Relaxed structures: F-43m ZnTe(110) on I4/mmm Bi2O2Se(103)

4 cells of ZnTe(110) on 3 of Bi2O2Se(103), with [1-11] along [3-3-1]; the film is strained by −1.9% and −4.2% in the plane and +2.6% along its normal. The learned potential PET-MAD placed the film on the substrate, for up to three pairs of terminations. DFT then relaxed up to 6 Å on each side of the interface, with the rest of the substrate held and the rest of the film rigid, and the same atoms of each slab alone.

The interface (48 Bi, 48 O, 24 Se, 36 Te and 36 Zn atoms), relaxed in r2SCAN+rVV10:
192
Lattice="-5.8267 -8.4443 0 5.8267 -8.4443 0 0 0 56" pbc="T T F"
O -1.971 -10.204 7.46
O 1.914 -10.204 7.46
O -0.029 -1.759 7.46
Bi -1.965 -12.443 7.99
Bi 1.919 -12.443 7.99
Bi -0.023 -3.998 7.99
Se -0.012 -14.897 8.255
Bi -3.964 -9.367 8.294
Bi -0.08 -9.367 8.294
Bi 3.804 -9.367 8.294
Se -1.955 -6.453 8.255
Se 1.93 -6.453 8.255
O -0.02 -11.511 8.799
O -1.963 -3.067 8.799
O 1.922 -3.067 8.799
O -1.952 -12.75 10.184
O 1.933 -12.75 10.184
O -0.009 -4.306 10.184
Bi -3.889 -6.596 10.588
Bi -0.004 -6.596 10.588
Bi 3.88 -6.596 10.588
Se -1.916 -9.255 10.818
Se 1.968 -9.255 10.818
Se 0.026 -0.81 10.818
Bi -0.011 -11.906 11.138
Bi -1.953 -3.462 11.138
Bi 1.931 -3.462 11.138
O -0.008 -14.091 11.606
O -1.95 -5.647 11.606
O 1.934 -5.647 11.606
O -3.885 -7.039 12.97
O 0 -7.039 12.97
O 3.885 -7.039 12.97
Bi -3.884 -9.292 13.505
Bi 0 -9.292 13.505
Bi 3.885 -9.292 13.505
Se -1.942 -11.931 13.673
Se 1.942 -11.931 13.673
Se 0 -3.487 13.673
Bi 0 -14.57 13.84
Bi -1.942 -6.126 13.84
Bi 1.942 -6.126 13.84
O 0 -16.823 14.375
O -1.942 -8.379 14.375
O 1.942 -8.379 14.375
O -3.884 -9.719 15.781
O 0 -9.719 15.781
O 3.885 -9.719 15.781
Bi 0 -11.972 16.317
Bi -1.942 -3.528 16.317
Bi 1.942 -3.528 16.317
Se -3.884 -6.167 16.484
Se 0 -6.167 16.484
Se 3.885 -6.167 16.484
Bi -1.942 -8.806 16.651
Bi 1.942 -8.806 16.651
Bi 0 -0.362 16.651
O -1.942 -11.059 17.187
O 1.942 -11.059 17.187
O 0 -2.615 17.187
O 0 -12.4 18.593
O -1.942 -3.955 18.593
O 1.942 -3.955 18.593
Bi 0 -14.653 19.128
Bi -1.942 -6.208 19.128
Bi 1.942 -6.208 19.128
Se -3.884 -8.848 19.296
Se 0 -8.848 19.296
Se 3.885 -8.848 19.296
Bi -1.942 -11.487 19.463
Bi 1.942 -11.487 19.463
Bi 0 -3.042 19.463
O -1.942 -13.74 19.999
O 1.942 -13.74 19.999
O 0 -5.295 19.999
O 0 -15.08 21.404
O -1.942 -6.636 21.404
O 1.942 -6.636 21.404
Bi -1.942 -8.889 21.94
Bi 1.942 -8.889 21.94
Bi 0 -0.444 21.94
Se 0 -11.528 22.107
Se -1.942 -3.084 22.107
Se 1.942 -3.084 22.107
Bi -3.885 -5.723 22.275
Bi 0 -5.723 22.275
Bi 3.885 -5.723 22.275
O -3.884 -7.976 22.81
O 0 -7.976 22.81
O 3.885 -7.976 22.81
O -1.929 -9.319 24.209
O 1.915 -9.286 24.216
O 0.026 -0.848 24.171
Bi 1.956 -11.514 24.634
Bi -1.942 -11.523 24.79
Se -0.026 -14.257 24.927
Se -1.903 -5.761 24.915
Bi 0.005 -3.348 24.907
Bi -0.04 -8.378 25.02
Bi -3.993 -8.377 25.109
Bi 4.005 -8.437 25.071
Se 1.932 -5.777 25.212
O 3.912 -10.664 25.502
O -0.009 -10.632 25.553
O -3.877 -10.659 25.695
O 2.034 -11.967 26.813
O -1.907 -11.952 27.095
O -0.044 -3.611 27.132
Bi -3.814 -5.583 27.509
Se 0.064 -0.152 27.491
Bi -1.687 -14.101 27.599
Bi 3.925 -11.067 27.811
Bi 0.005 -10.969 27.875
Bi -3.987 -10.799 27.902
Se -2.057 -8.618 27.887
Bi 0.603 -6.103 28.187
O 0.172 -13.184 28.269
Se 2.076 -8.481 28.372
O 2.263 -4.952 28.91
O -2.526 -4.56 28.855
Zn -2.084 -8.722 30.422
Te -0.927 -15.107 30.642
Zn 3.348 -8.704 30.578
Zn 3.124 -4.785 30.72
Te -0.739 -2.306 30.72
Te -1.112 -11.072 30.784
Zn -2.192 -4.472 30.773
Te -0.692 -6.596 30.878
Te -3.726 -8.675 32.702
Te 2.001 -12.982 32.82
Zn 0.471 -15.096 32.852
Zn 0.432 -10.916 32.906
Te 1.996 -8.84 32.859
Te 1.936 -4.511 33
Zn 0.561 -2.3 32.983
Zn 0.595 -6.701 33.139
Zn -2.486 -8.761 35.027
Te -0.898 -15.111 35.085
Zn -2.377 -12.988 35.123
Te -0.929 -10.849 35.123
Zn 3.391 -8.766 35.079
Zn -2.449 -4.513 35.054
Te -0.913 -2.411 35.121
Te -0.977 -6.654 35.173
Zn 0.497 -15.087 37.307
Te 2.003 -12.977 37.306
Zn 0.497 -10.865 37.307
Te -3.824 -8.755 37.306
Te 2.003 -8.755 37.306
Zn 0.497 -6.643 37.307
Te 2.003 -4.533 37.306
Zn 0.497 -2.421 37.307
Te -0.911 -15.088 39.515
Zn -2.416 -12.976 39.515
Te -0.911 -10.866 39.515
Zn -2.416 -8.754 39.515
Zn 3.411 -8.754 39.515
Te -0.911 -6.644 39.515
Zn -2.416 -4.532 39.515
Te -0.911 -2.422 39.515
Zn 0.497 -15.087 41.724
Te 2.003 -12.977 41.723
Zn 0.497 -10.865 41.724
Te -3.824 -8.755 41.723
Te 2.003 -8.755 41.723
Zn 0.497 -6.643 41.724
Te 2.003 -4.533 41.723
Zn 0.497 -2.421 41.724
Zn -2.402 -12.971 43.892
Zn -2.402 -8.749 43.892
Zn 3.425 -8.749 43.892
Zn -2.402 -4.527 43.892
Te -0.889 -15.083 43.954
Te -0.889 -10.86 43.954
Te -0.889 -6.638 43.954
Te -0.889 -2.416 43.954
Te 1.996 -12.963 46.084
Te -3.831 -8.741 46.084
Te 1.996 -8.741 46.084
Te 1.996 -4.519 46.084
Zn 0.467 -15.074 46.237
Zn 0.467 -10.851 46.237
Zn 0.467 -6.629 46.237
Zn 0.467 -2.407 46.237
Zn -1.935 -12.965 47.813
Zn -1.935 -8.743 47.813
Zn 3.891 -8.743 47.813
Zn -1.935 -4.521 47.813
Te -0.717 -15.076 48.575
Te -0.717 -10.854 48.575
Te -0.717 -6.632 48.575
Te -0.717 -2.41 48.575

The strained slab of F-43m ZnTe(110) alone (36 Te and 36 Zn atoms), relaxed in r2SCAN+rVV10:
72
Lattice="-5.8267 -8.4443 0 5.8267 -8.4443 0 0 0 32" pbc="T T F"
Te -0.711 -15.09 6.938
Te -0.711 -10.869 6.938
Te -0.709 -6.647 6.937
Te -0.711 -2.424 6.939
Zn -1.93 -12.98 7.703
Zn -1.927 -8.758 7.707
Zn 3.899 -8.757 7.705
Zn -1.928 -4.536 7.705
Zn 0.476 -15.09 9.279
Zn 0.476 -10.867 9.279
Zn 0.475 -6.644 9.28
Zn 0.475 -2.423 9.28
Te 2.005 -12.979 9.434
Te -3.822 -8.757 9.435
Te 2.005 -8.756 9.435
Te 2.005 -4.535 9.434
Te -0.881 -15.099 11.561
Zn -2.393 -12.986 11.624
Te -0.88 -10.874 11.563
Zn -2.394 -8.765 11.626
Zn 3.434 -8.764 11.625
Te -0.883 -6.654 11.563
Zn -2.394 -4.543 11.624
Te -0.882 -2.432 11.563
Zn 0.502 -15.102 13.795
Te 2.007 -12.992 13.794
Zn 0.502 -10.88 13.795
Te -3.82 -8.77 13.794
Te 2.007 -8.77 13.794
Zn 0.502 -6.658 13.795
Te 2.007 -4.548 13.794
Zn 0.502 -2.436 13.795
Te -0.906 -15.103 16.003
Zn -2.411 -12.991 16.003
Te -0.906 -10.881 16.003
Zn -2.412 -8.769 16.003
Zn 3.415 -8.769 16.003
Te -0.906 -6.659 16.003
Zn -2.411 -4.547 16.003
Te -0.906 -2.437 16.003
Zn 0.502 -15.102 18.212
Te 2.007 -12.992 18.211
Zn 0.502 -10.88 18.212
Te -3.82 -8.77 18.211
Te 2.007 -8.77 18.211
Zn 0.502 -6.658 18.212
Te 2.007 -4.548 18.211
Zn 0.502 -2.436 18.212
Te -0.884 -15.098 20.442
Zn -2.397 -12.986 20.381
Te -0.884 -10.876 20.442
Zn -2.397 -8.764 20.381
Zn 3.429 -8.764 20.381
Te -0.884 -6.654 20.442
Zn -2.397 -4.542 20.381
Te -0.884 -2.431 20.442
Te 2.001 -12.978 22.572
Te -3.826 -8.756 22.572
Te 2.001 -8.756 22.572
Te 2.001 -4.534 22.572
Zn 0.472 -15.089 22.725
Zn 0.472 -10.867 22.725
Zn 0.472 -6.644 22.725
Zn 0.472 -2.422 22.725
Zn -1.931 -12.98 24.301
Zn -1.931 -8.758 24.301
Zn 3.896 -8.758 24.301
Zn -1.931 -4.536 24.301
Te -0.713 -15.091 25.063
Te -0.713 -10.869 25.063
Te -0.713 -6.647 25.063
Te -0.713 -2.425 25.063
